Relaxed point defects in Sc4O4Se3 (Amm2)

Each is one defect in a periodic cell, named by the atoms that it adds and removes. Nearby atoms may have rearranged, and its site needn't be the most stable one. Unless it was free, the lattice is the bulk crystal's, which may come from another functional.

Se in place of one Sc atom (O20Sc19Se16, charge -5), loosely relaxed in r2SCAN:
55
Lattice="-8.048 -1.7899 5.8334 -8.048 -1.7899 -5.8334 0 -8.9493 5.8334" pbc="T T T"
Se -8.289 -4.273 -3.5
Sc -10.054 -5.41 -1.834
Sc -6.14 -1.734 -1.84
O -4.1 -1.812 -1.151
O -8.036 -8.846 -1.021
O -8.003 -5.384 -0.912
O -13.899 -3.554 -0.889
O -6.08 -3.565 -0.899
O -10.035 -7.153 -0.778
O -9.995 -3.636 -0.764
Sc -12.054 -3.604 -0.069
Sc -4.052 -3.608 -0.062
Sc -8.027 -7.166 -0.012
Sc -7.93 -3.63 0.134
Se -10.63 -8.96 1.772
Se -2.442 -5.709 1.775
Se -13.523 -5.364 1.756
Se -5.59 -5.043 1.773
Se -5.106 -8.897 1.921
Se -2.941 -1.858 1.918
Se -5.327 -1.641 1.867
Se -8.049 -10.727 2.032
Se -13.084 -8.913 1.961
Se -11.06 -5.415 1.969
Se -8.549 -5.253 2.214
Se -7.817 -8.215 2.325
Sc -14.151 -7.182 3.892
Sc -9.988 -7.127 3.902
Sc -14.183 -10.763 4.025
Sc -9.96 -10.782 3.993
Sc -1.86 -7.247 4.034
Sc -6.035 -7.128 3.992
Sc -9.956 -3.554 4.031
Sc -6.178 -3.499 4.029
O -12.071 -7.157 4.635
O -11.995 -10.714 4.681
O -4.04 -7.12 4.659
O -4.002 -3.628 4.656
O -8.048 -3.679 4.81
O -10.019 -8.95 4.932
O -8.09 -7.14 4.923
O -8.051 -10.733 5.034
O -2.189 -8.977 4.957
O -6.053 -5.382 5.038
O -14.047 -8.939 5.07
O -6.097 -8.887 5.072
O -10.089 -5.371 5.076
Sc -12.043 -8.912 5.781
Sc -4.036 -8.926 5.771
Sc -8.048 -5.356 5.826
Sc -4.022 -5.369 5.816
Sc -8.184 -8.885 5.979
Se -10.766 -10.904 7.699
Se -7.544 -7.258 8.046
Se -8.053 -10.721 8.155

Se in place of one Sc atom (O20Sc19Se16, charge -2, atomic moments summing to 0.7 μB), relaxed in r2SCAN:
55
Lattice="-8.048 -1.7899 5.8334 -8.048 -1.7899 -5.8334 0 -8.9493 5.8334" pbc="T T T"
Se -8.046 -4.233 -3.506
Sc -10.018 -5.407 -1.86
Sc -6.104 -1.807 -1.902
O -12.013 -5.413 -1.164
O -4.08 -1.833 -1.175
O -8.032 -8.894 -1.033
O -8.046 -1.789 -0.967
O -8.044 -5.387 -0.931
O -13.89 -3.592 -0.856
O -10.043 -7.185 -0.766
O -10.001 -3.583 -0.828
O -6.084 -3.589 -0.792
Sc -8.041 -7.19 -0.062
Sc -12.035 -3.585 -0.094
Sc -4.036 -3.564 -0.058
Sc -8.054 -3.58 0.014
Se -8.047 -10.671 1.87
Se -5.149 -8.955 1.889
Se -10.974 -8.948 1.906
Se -13.198 -5.399 1.909
Se -2.822 -5.432 1.931
Se -5.24 -5.338 1.933
Se -5.263 -1.785 1.897
Se -2.864 -1.814 1.901
Se -10.78 -5.326 1.96
Se -8.019 -5.141 2.227
Se -8.054 -8.194 2.292
Sc -9.985 -10.733 3.931
Sc -14.127 -7.177 3.987
Sc -1.868 -7.242 4.045
Sc -10.02 -7.143 3.992
Sc -6.075 -7.128 3.981
Sc -6.187 -3.522 4.05
Sc -14.195 -10.817 4.055
Sc -9.93 -3.526 4.057
O -12.007 -10.71 4.659
O -12.07 -7.162 4.673
O -4.083 -7.132 4.671
O -8.058 -3.629 4.842
O -8.048 -7.137 4.908
O -6.097 -8.952 4.996
O -2.2 -8.954 4.981
O -10.004 -8.939 5.027
O -14.072 -8.953 5.074
O -10.064 -5.374 5.079
O -6.052 -5.353 5.072
Sc -4.054 -8.955 5.737
Sc -12.061 -8.972 5.771
Sc -4.017 -5.372 5.768
Sc -8.049 -5.339 5.811
Sc -8.041 -8.94 5.85
Se -10.792 -10.754 7.736
Se -5.354 -7.205 7.791
Se -8.029 -10.678 8.042
Se -8.099 -7.278 8.047

Se in place of one O atom (O19Sc20Se16, charge -2), loosely relaxed in r2SCAN:
55
Lattice="-8.048 -1.7899 5.8334 -8.048 -1.7899 -5.8334 0 -8.9493 5.8334" pbc="T T T"
Se -8.107 -3.536 -3.413
Sc -10.056 -5.409 -1.853
Sc -6.452 -1.82 -1.884
Sc -6.147 -5.288 -1.831
Se -3.986 -1.707 -1.467
O -12.088 -5.371 -1.128
O -8.018 -8.935 -0.932
O -8.097 -5.395 -0.933
O -10.095 -3.632 -0.78
O -10.062 -7.182 -0.747
O -14.065 -3.493 -0.721
O -6.22 -3.548 -0.703
Sc -12.071 -3.545 -0.005
Sc -8.067 -7.172 0.06
Sc -4.025 -3.698 0.118
Sc -8.168 -3.604 0.119
Sc -8.015 -10.687 0.169
Se -10.414 -9.117 1.81
Se -4.844 -8.783 1.872
Se -11.079 -5.445 1.895
Se -13.479 -5.269 1.868
Se -5.601 -5.334 1.877
Se -2.723 -1.861 1.916
Se -3.126 -5.48 2.019
Se -5.109 -1.809 1.979
Se -7.45 -8.829 2.209
Se -8.392 -5.457 2.245
Se -7.72 -1.924 2.393
Sc -9.574 -3.602 3.94
Sc -14.138 -10.728 3.95
Sc -10.076 -10.75 3.96
Sc -6.032 -7.278 4.042
Sc -1.937 -7.232 4.043
Sc -9.994 -7.077 3.983
Sc -6.024 -3.544 4.041
O -12.065 -10.71 4.612
O -12.119 -7.083 4.661
O -3.991 -7.242 4.767
O -8.012 -7.181 4.894
O -8.239 -10.714 4.983
O -14.126 -8.93 5.001
O -10.083 -8.859 5.002
O -5.99 -5.416 4.981
O -1.78 -8.992 5.06
O -7.859 -3.625 5.084
O -6.185 -8.995 5.181
O -9.902 -5.414 5.162
Sc -12.093 -8.911 5.704
Sc -4.02 -5.415 5.832
Sc -8.148 -8.923 5.96
Sc -7.861 -5.481 6.007
Sc -4.07 -8.776 6.123
Se -10.414 -10.712 7.614
Se -5.587 -6.916 7.626
Se -8.536 -7.296 8.118

Se in place of one O atom (O19Sc20Se16, charge -4), loosely relaxed in r2SCAN:
55
Lattice="-8.048 -1.7899 5.8334 -8.048 -1.7899 -5.8334 0 -8.9493 5.8334" pbc="T T T"
Se -8.236 -4.286 -3.313
Sc -6.543 -1.85 -1.958
Sc -6.186 -5.201 -1.754
Sc -10.007 -5.446 -1.697
Se -4.013 -1.666 -1.737
O -7.921 -9.001 -0.856
O -10.183 -3.573 -0.861
O -13.99 -3.534 -0.901
O -8.276 -1.888 -0.828
O -9.997 -7.291 -0.716
O -8.094 -5.444 -0.695
O -6.194 -3.503 -0.673
Sc -12.021 -7.146 -0.02
Sc -4.027 -3.561 0.009
Sc -12.097 -3.477 0.115
Sc -7.9 -7.268 0.219
Sc -8.385 -3.656 0.245
Sc -15.811 -3.621 0.162
Se -5.671 -8.56 1.625
Se -10.517 -5.085 1.648
Se -13.703 -4.962 1.64
Se -2.741 -1.563 1.813
Se -13.451 -8.685 1.929
Se -2.713 -5.151 1.938
Se -5.116 -1.616 1.906
Se -11.037 -8.787 1.992
Se -5.133 -5.192 1.965
Se -8.448 -9.464 2.343
Se -7.676 -2.336 2.398
Se -7.787 -5.854 2.519
Sc -9.555 -3.588 3.875
Sc -14.114 -10.658 3.968
Sc -10.154 -10.698 4.003
Sc -6.089 -7.253 4.025
Sc -1.846 -7.246 4.008
Sc -9.959 -7.019 3.985
Sc -5.981 -3.628 4.054
O -12.123 -10.616 4.65
O -3.986 -7.187 4.682
O -12.087 -6.998 4.672
O -3.998 -3.639 4.69
O -14.109 -8.823 4.996
O -10.113 -8.821 4.969
O -8.071 -7.237 5.023
O -6.227 -9.017 5.092
O -1.765 -8.964 5.069
O -5.981 -5.46 5.093
O -9.9 -5.318 5.098
O -7.855 -3.662 5.076
Sc -12.093 -8.88 5.836
Sc -4.046 -8.829 5.885
Sc -8.257 -9.047 5.965
Sc -7.913 -5.465 6.001
Se -10.47 -10.399 7.453
Se -8.059 -7.696 8.196

Se in place of one O atom (O19Sc20Se16, charge -3, atomic moments summing to 0.7 μB), loosely relaxed in r2SCAN:
55
Lattice="-8.048 -1.7899 5.8334 -8.048 -1.7899 -5.8334 0 -8.9493 5.8334" pbc="T T T"
Se -8.09 -4.118 -3.373
Sc -6.516 -1.805 -1.987
Sc -9.97 -5.424 -1.774
Sc -6.147 -5.215 -1.753
Se -4.002 -1.66 -1.665
O -12.022 -5.399 -1.137
O -7.934 -8.988 -0.891
O -8.247 -1.85 -0.852
O -10.122 -3.595 -0.836
O -14 -3.536 -0.833
O -9.998 -7.263 -0.725
O -8.087 -5.433 -0.739
O -6.197 -3.494 -0.681
Sc -12.018 -7.148 -0.03
Sc -4.022 -3.572 0.044
Sc -15.894 -3.591 0.129
Sc -12.061 -3.497 0.051
Sc -7.909 -7.26 0.188
Sc -8.266 -3.61 0.189
Se -5.682 -8.598 1.671
Se -13.465 -5.129 1.738
Se -10.658 -5.238 1.765
Se -13.508 -8.735 1.916
Se -5.064 -1.668 1.944
Se -2.672 -1.631 1.856
Se -11.078 -8.852 2.004
Se -5.232 -5.2 1.96
Se -2.806 -5.234 1.966
Se -8.472 -9.415 2.322
Se -7.645 -2.24 2.396
Se -7.925 -5.754 2.452
Sc -9.549 -3.568 3.862
Sc -14.113 -10.677 3.965
Sc -10.137 -10.693 4.013
Sc -6.111 -7.224 4.001
Sc -1.883 -7.226 4
Sc -10.002 -7.039 4
Sc -5.973 -3.59 4.051
O -12.112 -10.659 4.664
O -4.005 -7.192 4.682
O -12.105 -7.019 4.705
O -14.102 -8.848 4.996
O -10.116 -8.835 5.001
O -8.07 -7.232 4.975
O -6.218 -8.992 5.099
O -1.762 -8.95 5.065
O -5.992 -5.435 5.069
O -9.904 -5.332 5.11
O -7.85 -3.643 5.068
Sc -12.099 -8.916 5.865
Sc -4.083 -8.812 5.917
Sc -8.232 -9.019 5.969
Sc -7.937 -5.464 5.971
Se -10.459 -10.51 7.445
Se -8.151 -7.578 8.176

Ti in place of one Sc atom (O20Sc19Se15Ti, charge +1), loosely relaxed in r2SCAN:
55
Lattice="-8.048 -1.7899 5.8334 -8.048 -1.7899 -5.8334 0 -8.9493 5.8334" pbc="T T T"
Se -8.051 -3.867 -3.616
Sc -10.002 -5.325 -1.83
Sc -6.077 -1.759 -1.833
O -12.088 -5.316 -1.112
O -4.001 -1.734 -1.107
O -8.048 -9.017 -0.986
O -8.048 -5.386 -0.952
O -8.043 -1.804 -0.982
O -10.028 -7.133 -0.755
O -14.199 -3.549 -0.71
O -10.037 -3.549 -0.738
O -6.05 -3.547 -0.743
Sc -12.064 -7.112 -0.004
Sc -8.043 -3.592 0.044
Sc -12.063 -3.544 0.012
Sc -4.021 -3.537 -0.009
Sc -8.047 -7.182 0.051
Se -8.051 -9.402 2.009
Se -13.283 -8.848 1.974
Se -10.838 -8.836 1.955
Se -5.275 -8.847 1.962
Se -13.28 -5.276 1.967
Se -10.829 -5.273 1.967
Se -5.23 -5.282 1.975
Se -2.78 -5.27 1.962
Se -5.269 -1.703 1.977
Se -2.823 -1.703 1.967
Se -8.086 -2.093 2.248
Se -8.012 -5.709 2.264
Sc -14.117 -10.685 3.982
Sc -10.011 -10.719 3.995
Sc -14.14 -7.118 4.003
Sc -10.021 -7.122 4.025
Sc -6.076 -7.118 4.028
Sc -1.978 -7.106 3.979
Sc -6.089 -3.554 4.004
Sc -10.007 -3.546 4.007
O -12.089 -10.722 4.721
O -12.071 -7.124 4.722
O -4.008 -7.132 4.727
O -8.05 -7.208 4.888
O -8.047 -3.555 4.934
O -14.119 -8.927 5.086
O -10.039 -8.945 5.08
O -6.054 -8.933 5.092
O -1.896 -8.914 5.127
O -10.016 -5.336 5.091
O -6.073 -5.339 5.101
Sc -12.075 -8.919 5.822
Sc -4.029 -8.911 5.85
Sc -8.05 -8.983 5.903
Sc -8.049 -5.409 5.914
Se -10.882 -10.641 7.824
Se -8.012 -7.455 8.094
Ti -8.045 -10.724 11.579

Ti in place of one Sc atom (O20Sc19Se15Ti, charge -1), relaxed in r2SCAN:
55
Lattice="-8.048 -1.7899 5.8334 -8.048 -1.7899 -5.8334 0 -8.9493 5.8334" pbc="T T T"
Se -7.252 -3.62 -3.767
Sc -6.179 -5.387 -1.763
Sc -10.212 -5.336 -1.849
Sc -6.174 -1.788 -1.739
O -4.108 -1.726 -1.058
O -12.162 -5.394 -1.024
O -8.21 -5.358 -1.032
O -8.196 -1.84 -0.974
O -8.15 -9.052 -0.902
O -10.151 -7.183 -0.873
O -10.206 -3.523 -0.856
O -6.206 -7.159 -0.679
O -14.255 -3.647 -0.622
O -6.157 -3.589 -0.638
Sc -8.212 -7.176 0.038
Sc -12.154 -3.588 0.045
Ti -0.135 -0.092 0.043
Sc -8.23 -3.613 0.097
Sc -4.119 -3.544 0.076
Se -1.917 -1.404 1.612
Se -10.142 -5.193 1.748
Se -2.407 -4.958 1.721
Se -10.808 -8.717 1.933
Se -5.4 -8.949 2.046
Se -8.041 -9.214 2.108
Se -13.274 -8.954 2.084
Se -12.866 -5.381 2.083
Se -5.004 -5.436 2.093
Se -7.415 -5.572 2.158
Se -4.837 -1.882 2.218
Se -8.044 -1.962 2.27
Sc -2.013 -7.178 3.944
Sc -14.226 -10.81 4.008
Sc -10.169 -10.699 3.961
Sc -6.167 -3.585 4.009
Sc -10.129 -3.516 3.95
Sc -10.173 -7.149 4.06
Sc -6.156 -7.174 4.153
O -12.222 -10.727 4.789
O -12.181 -7.172 4.792
O -4.119 -7.222 4.8
O -8.198 -7.173 4.901
O -10.178 -5.312 4.937
O -8.17 -3.593 4.868
O -2.026 -8.898 5.037
O -10.168 -8.96 5.085
O -6.2 -8.988 5.235
O -6.163 -5.377 5.192
Sc -4.108 -5.409 5.846
Sc -12.207 -8.956 5.866
Sc -8.198 -9.009 5.942
Sc -4.056 -8.987 5.977
Sc -8.282 -5.384 5.96
Se -10.977 -10.605 7.787
Se -7.762 -7.413 8.133

Ti in place of one Sc atom (O20Sc19Se15Ti, charge -3), relaxed in r2SCAN:
55
Lattice="-8.048 -1.7899 5.8334 -8.048 -1.7899 -5.8334 0 -8.9493 5.8334" pbc="T T T"
Se -8.039 -1.879 -3.986
Se -8.041 -4.498 -3.353
Sc -6.082 -1.704 -1.88
Sc -9.978 -5.303 -1.807
Sc -6.112 -5.343 -1.786
O -8.052 -8.868 -1.142
O -12.072 -5.336 -1.053
O -4.042 -1.771 -1.074
O -14.133 -3.543 -0.857
O -10.052 -7.103 -0.815
O -6.059 -3.544 -0.793
O -8.046 -5.395 -0.714
O -10.029 -3.491 -0.711
Sc -12.062 -3.551 -0.016
Sc -11.968 -7.13 0.117
Sc -7.979 -3.517 0.125
Sc -4.085 -3.51 0.122
Sc -8.045 -7.219 0.183
Se -9.969 -8.472 1.829
Se -6.175 -1.925 1.821
Se -6.182 -8.48 1.878
Se -13.235 -5.175 1.909
Se -10.752 -5.182 2.004
Se -3.051 -1.636 2.02
Se -12.826 -9.012 2.074
Se -4.925 -5.244 2.077
Se -8.05 -5.277 2.34
Sc -14.029 -10.668 3.944
Sc -10.042 -10.728 3.924
Sc -2.062 -7.084 3.957
Sc -6.016 -3.669 3.992
Sc -10.027 -3.606 4.037
Sc -10.09 -7.11 4.068
Sc -6.01 -7.083 4.053
O -12.105 -10.711 4.792
O -8.026 -10.702 4.788
O -8.071 -7.213 4.767
O -12.07 -7.084 4.796
O -3.979 -7.112 4.831
O -8.027 -3.592 4.876
O -10.106 -8.989 5.033
O -1.963 -8.914 5.047
O -14.081 -8.909 5.057
O -5.998 -8.9 5.078
O -6.039 -5.366 5.218
O -10.062 -5.305 5.162
Sc -8.099 -8.96 5.861
Sc -3.999 -8.97 5.869
Sc -12.128 -8.887 5.929
Sc -8.071 -5.451 5.886
Se -9.959 -7.278 7.618
Se -7.242 -7.436 7.81
Se -8.942 -10.748 7.908
Se -11.401 -10.646 7.935
Ti -8.031 -10.676 11.276

Ti in place of one Sc atom (O20Sc19Se15Ti, charge -2, atomic moments summing to 0.9 μB), relaxed in r2SCAN:
55
Lattice="-8.048 -1.7899 5.8334 -8.048 -1.7899 -5.8334 0 -8.9493 5.8334" pbc="T T T"
Se -8.175 -3.83 -3.493
Sc -10.03 -5.348 -1.84
Ti -6.026 -1.743 -1.778
O -12.1 -5.31 -1.101
O -3.989 -1.779 -1.124
O -8.088 -8.979 -0.898
O -8.04 -5.419 -0.914
O -8.024 -1.824 -0.907
O -10.025 -3.576 -0.753
O -6.065 -3.501 -0.766
O -10.069 -7.117 -0.749
O -14.121 -3.491 -0.717
Sc -4.006 -3.561 -0.029
Sc -12.067 -3.517 -0.029
Sc -8.111 -7.196 0.101
Sc -8.036 -3.611 0.079
Sc -8.139 -10.728 0.163
Se -10.528 -9.025 1.705
Se -5.547 -5.19 1.875
Se -2.798 -1.787 1.948
Se -5.203 -1.622 1.944
Se -5.006 -8.839 1.98
Se -3.066 -5.375 1.983
Se -11.068 -5.312 1.997
Se -13.48 -5.09 2.018
Se -8.35 -5.643 2.277
Se -7.893 -2.133 2.348
Se -7.617 -9.204 2.416
Sc -9.946 -10.719 3.927
Sc -14.181 -10.707 3.983
Sc -6.097 -7.174 3.953
Sc -14.153 -7.114 3.981
Sc -10.013 -7.143 3.969
Sc -2.001 -7.148 4.019
Sc -9.939 -3.628 4.007
Sc -6.104 -3.498 4.047
O -12.055 -10.704 4.646
O -4.042 -7.152 4.681
O -12.094 -7.14 4.679
O -8.02 -7.191 4.906
O -1.985 -8.993 5.024
O -10.021 -8.931 5.017
O -6.041 -5.346 4.994
O -8.021 -3.618 5.028
O -14.127 -8.962 5.064
O -6.021 -8.934 5.109
O -10.022 -5.41 5.121
Sc -12.072 -8.943 5.76
Sc -4.009 -8.908 5.837
Sc -4.039 -5.403 5.85
Sc -8.028 -8.968 5.89
Sc -7.905 -5.456 6.003
Se -5.628 -6.739 7.62
Se -10.619 -10.684 7.707
Se -8.484 -7.513 8.11

Ti in place of one Sc atom (O20Sc19Se15Ti, atomic moments summing to 0.9 μB), loosely relaxed in r2SCAN:
55
Lattice="-8.048 -1.7899 5.8334 -8.048 -1.7899 -5.8334 0 -8.9493 5.8334" pbc="T T T"
Se -8.034 -3.88 -3.577
Sc -9.988 -5.339 -1.832
Sc -6.105 -1.751 -1.842
O -12.054 -5.341 -1.122
O -4.033 -1.753 -1.125
O -8.044 -9.021 -0.963
O -8.043 -5.406 -0.933
O -8.049 -1.812 -0.942
O -10.022 -3.558 -0.751
O -6.062 -3.556 -0.753
O -10.026 -7.149 -0.748
O -14.067 -3.55 -0.732
Sc -12.07 -7.121 -0.014
Sc -12.054 -3.545 -0.012
Sc -4.027 -3.544 -0.03
Sc -8.043 -7.207 0.054
Sc -8.043 -3.605 0.055
Se -10.841 -8.852 1.964
Se -13.293 -8.847 1.967
Se -5.275 -8.848 1.967
Se -13.278 -5.275 1.965
Se -10.83 -5.266 1.968
Se -5.253 -5.263 1.96
Se -2.808 -5.273 1.956
Se -5.24 -1.707 1.965
Se -2.799 -1.698 1.965
Se -8.048 -9.357 2.134
Se -8.03 -5.706 2.266
Se -8.047 -2.121 2.264
Sc -14.11 -10.71 3.997
Sc -9.992 -10.705 3.993
Sc -14.149 -7.126 4.001
Sc -10.003 -7.116 4.005
Sc -6.1 -7.111 4.01
Sc -1.982 -7.129 3.999
Sc -10.026 -3.519 4.013
Sc -6.069 -3.523 4.012
O -12.058 -10.703 4.707
O -12.074 -7.125 4.708
O -4.038 -7.114 4.713
O -8.051 -7.19 4.904
O -8.05 -3.546 4.926
O -14.111 -8.937 5.085
O -10.029 -8.925 5.078
O -6.073 -8.925 5.085
O -2.027 -8.912 5.098
O -10.024 -5.328 5.081
O -6.076 -5.324 5.091
Sc -12.067 -8.916 5.809
Sc -4.037 -8.911 5.824
Ti -8.046 -1.794 5.771
Sc -8.05 -8.976 5.909
Sc -8.051 -5.383 5.895
Se -10.867 -10.627 7.799
Se -8.047 -7.466 8.113

One Sc vacancy (O24Sc23Se18), relaxed in r2SCAN:
65
Lattice="0 -10.7391 0 -8.048 -5.3696 -5.8334 16.096 21.4783 0" pbc="T T T"
Sc -4.26 -5.328 -5.8
Sc -4.24 -1.821 -5.774
Sc 7.915 5.376 -5.8
Sc 7.897 12.608 -5.774
Se -2.219 0.025 -3.861
Se 10.479 7.183 -3.872
Se 5.878 10.765 -3.861
Se 9.278 14.343 -3.872
Se -4.921 -10.67 -3.802
Se -1.369 -7.146 -3.838
Se -3.032 -3.572 -3.806
Se 2.429 -3.637 -3.807
Se -0.328 -3.515 -3.802
Se 0.519 0.023 -3.818
Se 3.139 0.025 -3.818
Se 3.989 3.565 -3.803
Se 6.691 3.623 -3.807
Se 1.232 3.683 -3.807
Se 5.031 7.198 -3.839
Se 8.58 10.717 -3.803
Se -4.073 -7.135 -3.748
Se 7.734 7.184 -3.748
Sc -2.171 -8.939 -1.758
Sc -2.143 -5.335 -1.763
Sc -2.161 -1.767 -1.763
Sc 1.818 -1.756 -1.839
Sc 1.837 1.803 -1.837
Sc 5.816 1.816 -1.764
Sc 5.798 5.384 -1.764
Sc 5.826 8.988 -1.758
Sc 9.859 8.973 -1.823
Sc 9.893 12.555 -1.823
Sc 1.828 -5.346 -1.731
O 7.828 1.776 -1.16
O 11.923 9.011 -1.159
O -0.147 -8.954 -1.09
O -0.151 -1.742 -1.053
O 3.802 -1.736 -1.09
O 3.807 1.791 -1.052
O 7.82 9.015 -1.082
O 11.932 12.512 -1.081
O -0.159 -5.34 -1.01
O 3.815 5.388 -1.01
O 7.649 5.408 -0.994
O 12.102 16.12 -0.994
O 1.828 0.024 -0.779
O 1.836 -7.159 -0.739
O 1.82 -3.533 -0.74
O 5.811 0.032 -0.677
O 5.779 3.56 -0.742
O 5.792 7.232 -0.746
O 9.876 10.764 -0.749
O 13.941 10.756 -0.677
O 13.96 14.296 -0.746
O 13.973 17.967 -0.741
O 9.889 3.393 -0.626
O 9.862 7.393 -0.628
Sc 7.953 3.648 -0.159
Sc 11.797 7.14 -0.158
Sc 7.923 7.148 -0.093
Sc 11.829 14.379 -0.093
Sc 3.826 -3.525 -0.025
Sc 7.863 0.026 -0.034
Sc 11.889 10.762 -0.034
Sc 15.925 14.313 -0.025
